Relaxed structures: R-3c LaCuO3(01-12) on Amm2 BaTiO3(100)

1 cell of LaCuO3(01-12) on 2 of BaTiO3(100), with [01-1-1] along [010]; the film is strained by +5.0% and +3.9% in the plane and −3.2% along its normal. The learned potential PET-MAD placed the film on the substrate, for up to three pairs of terminations. DFT then relaxed up to 6 Å on each side of the interface, with the rest of the substrate held and the rest of the film rigid, and the same atoms of each slab alone.

The interface (10 Ba, 6 Cu, 6 La, 48 O and 10 Ti atoms), relaxed in r2SCAN+rVV10:
80
Lattice="-4.0028 4.0134 0 -4.024 -4.0134 0 0 0 43.2" pbc="T T F"
O -5.97 -1.949 7.089
O -1.956 -1.949 7.089
Ba -8.022 -0.003 7.136
Ba -4.009 -0.003 7.136
O -3.953 -1.967 8.995
O -5.979 0.068 8.995
O -1.966 0.068 8.995
Ti -6.043 1.973 8.981
O -3.942 2.046 8.995
Ti -2.029 1.973 8.981
O -5.971 -1.951 11.024
O -1.958 -1.951 11.024
Ba -8.021 0.003 11.032
Ba -4.007 0.003 11.032
O -3.937 -1.958 12.994
Ti -2.053 -2.048 12.994
O -5.971 0.081 12.994
O -1.958 0.081 12.994
Ti -2.043 1.965 12.994
O -3.927 2.055 12.994
Ba -4.019 -4.008 14.98
O -5.97 -1.952 14.98
O -1.957 -1.952 14.98
Ba -4.008 0.005 14.98
O -3.937 -1.958 16.965
Ti -2.053 -2.048 16.965
O -5.971 0.081 16.965
O -1.958 0.081 16.965
Ti -2.043 1.965 16.965
O -3.927 2.055 16.965
Ba -4.019 -4.008 18.951
O -5.97 -1.952 18.951
O -1.957 -1.952 18.951
Ba -4.008 0.005 18.951
O -3.929 -1.956 20.929
O -5.971 0.087 20.915
Ti -6.066 1.95 20.936
Ti -2.048 1.962 20.943
O -1.955 0.088 20.963
O -3.921 2.056 20.953
O -5.939 -1.896 22.907
Ba -8.018 0.006 22.918
Ba -4.011 0.003 22.925
O -5.987 2 22.926
O -1.976 0.068 24.782
Ti -2.033 -2.021 24.926
Ti -2.048 1.947 24.915
O -3.928 2.078 24.882
O -3.94 -1.976 25.049
O -5.939 0.08 25.115
O -1.813 -1.681 26.753
O -2.05 1.784 26.771
La -4.035 -3.983 26.983
La -3.976 0.027 26.983
O -6.029 -0.078 28.333
O -3.85 -1.912 28.441
Cu -5.981 -1.959 28.673
Cu -1.971 -1.958 28.665
O -4.084 1.984 28.745
O -1.895 0.17 28.868
O -5.782 -1.629 30.491
O -6.147 1.707 30.49
La -4.044 0.11 30.644
La -4 -3.914 30.651
O -2.101 0.048 32.09
O -3.964 2.195 32.121
Cu -5.964 -1.964 32.382
Cu -5.964 2.045 32.381
O -3.967 -2.167 32.522
O -5.769 0.043 32.566
O -1.796 -1.722 34.176
O -2.128 1.83 34.178
La -7.96 0.011 34.459
La -3.916 0.023 34.461
O -5.956 0.054 35.849
O -3.972 -1.977 35.863
O -1.909 -0.001 36.039
O -3.91 2.003 36.008
Cu -5.953 -1.997 36.103
Cu -5.924 2.032 36.105

The strained slab of R-3c LaCuO3(01-12) alone (6 Cu, 6 La and 18 O atoms), relaxed in r2SCAN+rVV10:
30
Lattice="-4.0028 4.0134 0 -4.024 -4.0134 0 0 0 22.4" pbc="T T F"
O -1.895 -1.587 6.494
O -1.98 1.577 6.484
La -3.756 0.004 6.921
La -0.124 -0.031 6.929
O -5.965 -0.151 7.98
O -3.814 -1.984 8.316
Cu -5.948 -1.98 8.391
Cu -5.962 1.977 8.399
O -4.092 1.985 8.472
O -1.914 0.18 8.707
O -5.846 -1.578 10.234
O -6.078 1.629 10.245
La -3.959 -3.938 10.485
La -4.046 0.085 10.467
O -2.091 0.027 11.877
O -3.954 2.173 11.907
Cu -5.953 -1.985 12.168
Cu -5.953 2.024 12.168
O -3.957 -2.188 12.309
O -5.758 0.022 12.353
O -1.786 -1.744 13.963
O -2.118 1.809 13.965
La -7.95 -0.011 14.246
La -3.905 0.001 14.247
O -3.962 -1.998 15.649
O -5.946 0.033 15.636
O -1.899 -0.022 15.825
O -3.9 1.981 15.795
Cu -5.943 -2.018 15.89
Cu -5.914 2.01 15.891

The interface (10 Ba, 6 Cu, 6 La, 48 O and 10 Ti atoms), relaxed in r2SCAN+rVV10:
80
Lattice="-4.0028 4.0134 0 -4.024 -4.0134 0 0 0 43.2" pbc="T T F"
O -3.867 -1.916 6.993
O -5.926 0.146 6.995
O -1.912 0.146 6.995
O -3.857 2.097 6.993
Ti -6.071 1.95 7.114
Ti -2.057 1.95 7.114
Ba -8.018 0.006 8.911
Ba -4.005 0.006 8.911
O -5.963 -1.945 8.993
O -5.952 2.068 8.993
Ti -2.073 -2.066 10.996
O -3.916 -1.949 10.98
O -5.96 0.1 10.98
O -1.947 0.1 10.98
Ti -2.062 1.947 10.996
O -3.906 2.064 10.98
Ba -4.019 -4.008 12.961
O -5.97 -1.952 12.961
O -1.957 -1.952 12.961
Ba -4.008 0.005 12.961
O -3.937 -1.958 14.947
Ti -2.053 -2.048 14.947
O -5.971 0.081 14.947
O -1.958 0.081 14.947
Ti -2.043 1.965 14.947
O -3.927 2.055 14.947
Ba -4.019 -4.008 16.932
O -5.97 -1.952 16.932
O -1.957 -1.952 16.932
Ba -4.008 0.005 16.932
O -3.937 -1.958 18.918
Ti -2.053 -2.048 18.918
O -5.971 0.081 18.918
O -1.958 0.081 18.918
Ti -2.043 1.965 18.918
O -3.927 2.055 18.918
Ba -4.018 -4.007 20.904
O -5.974 -1.959 20.892
O -1.955 -1.947 20.89
Ba -4.004 0.008 20.903
O -3.933 -1.953 22.868
O -5.967 0.084 22.856
O -1.952 0.087 22.897
Ti -6.056 1.963 22.894
Ti -2.039 1.971 22.896
O -3.922 2.06 22.887
O -5.954 -1.911 24.835
O -5.988 2.006 24.837
Ba -8.003 0.021 24.871
Ba -3.997 0.018 24.872
Cu -5.998 -1.986 26.775
O -1.98 0.037 26.789
Cu -5.965 2.054 26.775
O -3.969 2.047 26.872
O -3.978 -1.977 26.993
O -5.979 0.033 27.042
La -4.028 -3.978 28.543
La -3.937 0.038 28.541
O -1.846 -1.721 28.642
O -2.076 1.775 28.643
O -6.035 0.01 30.328
O -3.957 -1.921 30.38
Cu -5.969 -1.964 30.511
Cu -5.987 2.022 30.51
O -3.978 2 30.696
O -1.929 0.041 30.754
La -3.983 -3.95 32.256
La -4.019 0.047 32.251
O -5.673 -1.729 32.412
O -6.178 1.678 32.409
O -2.245 0.152 33.997
O -4.09 2.31 34.007
Cu -5.895 -2.026 34.263
Cu -5.924 1.942 34.262
O -3.758 -2.402 34.534
O -5.568 -0.195 34.557
La -3.607 -0.141 35.873
La -3.79 3.684 35.875
O -1.742 -1.65 36.203
O -2.283 1.8 36.205

The strained slab of R-3c LaCuO3(01-12) alone (6 Cu, 6 La and 18 O atoms), relaxed in r2SCAN+rVV10:
30
Lattice="-4.0028 4.0134 0 -4.024 -4.0134 0 0 0 23.04" pbc="T T F"
Cu -5.995 -1.987 6.818
Cu -5.969 2.036 6.819
O -1.976 0.036 6.878
O -3.979 2.039 6.923
O -3.972 -1.985 7.015
O -5.979 0.018 7.038
La -4.009 -3.993 8.421
La -3.95 0.029 8.42
O -1.848 -1.786 8.739
O -2.082 1.833 8.74
O -3.969 -1.902 10.439
O -6.06 0.015 10.398
Cu -5.974 -1.98 10.549
Cu -5.981 2.025 10.549
O -1.92 0.016 10.802
O -3.96 1.986 10.764
La -3.975 -3.964 12.272
La -4.012 0.033 12.267
O -5.665 -1.743 12.428
O -6.171 1.663 12.425
O -2.238 0.138 14.013
O -4.083 2.295 14.023
Cu -5.888 -2.04 14.279
Cu -5.917 1.928 14.278
O -3.751 -2.417 14.55
O -5.561 -0.209 14.573
La -3.599 -0.155 15.889
La -3.783 3.67 15.891
O -1.735 -1.665 16.219
O -2.275 1.786 16.221

The interface (10 Ba, 6 Cu, 6 La, 48 O and 10 Ti atoms), relaxed in r2SCAN+rVV10:
80
Lattice="-4.0028 4.0134 0 -4.024 -4.0134 0 0 0 43.2" pbc="T T F"
O -5.97 -1.949 7.008
O -1.956 -1.949 7.008
Ba -8.022 -0.003 7.055
Ba -4.009 -0.003 7.055
O -3.953 -1.967 8.914
O -5.979 0.068 8.914
O -1.966 0.068 8.914
Ti -6.043 1.973 8.9
O -3.942 2.046 8.914
Ti -2.029 1.973 8.9
O -5.971 -1.951 10.943
O -1.958 -1.951 10.943
Ba -8.021 0.003 10.951
Ba -4.007 0.003 10.951
O -3.937 -1.958 12.913
Ti -2.053 -2.048 12.913
O -5.971 0.081 12.913
O -1.958 0.081 12.913
Ti -2.043 1.965 12.913
O -3.927 2.055 12.913
Ba -4.019 -4.008 14.898
O -5.97 -1.952 14.898
O -1.957 -1.952 14.898
Ba -4.008 0.005 14.898
O -3.937 -1.958 16.884
Ti -2.053 -2.048 16.884
O -5.971 0.081 16.884
O -1.958 0.081 16.884
Ti -2.043 1.965 16.884
O -3.927 2.055 16.884
Ba -4.019 -4.008 18.87
O -5.97 -1.952 18.87
O -1.957 -1.952 18.87
Ba -4.008 0.005 18.87
O -5.966 0.095 20.846
O -1.953 0.094 20.848
Ti -2.052 1.947 20.847
O -3.928 -1.955 20.865
Ti -6.065 1.948 20.856
O -3.918 2.059 20.867
O -5.974 -1.933 22.831
O -1.968 -1.939 22.847
Ba -8.005 -0.014 22.874
Ba -3.997 -0.011 22.877
O -5.995 0.137 24.708
O -1.973 0.123 24.699
Ti -5.991 1.88 24.805
Ti -1.97 1.871 24.771
O -3.979 -1.914 24.907
O -3.984 2.085 24.889
O -6.047 -1.869 26.726
Cu -4.008 -1.873 26.834
Cu -3.957 2.164 26.807
O -1.92 -1.89 26.853
O -3.997 -3.827 27.063
O -3.975 0.085 27.116
La -5.98 0.105 28.469
La -1.98 0.165 28.469
O -4.293 -1.939 28.666
O -3.7 2.223 28.654
O -1.984 -1.817 30.283
O -4.048 0.134 30.415
Cu -3.982 -1.853 30.513
Cu -3.99 2.124 30.508
O -3.963 -3.886 30.7
O -5.991 -1.906 30.767
La -2.011 0.135 32.242
La -6.007 0.182 32.237
O -3.63 -1.668 32.395
O -4.227 1.831 32.398
O -4.267 -3.754 33.993
O -6.117 -1.592 33.983
Cu -3.894 -1.921 34.248
Cu -3.93 2.052 34.249
O -3.559 -0.085 34.52
O -5.762 1.73 34.543
La -5.82 -0.231 35.859
La -1.619 -0.038 35.861
O -4.316 -2.099 36.188
O -3.741 2.464 36.191
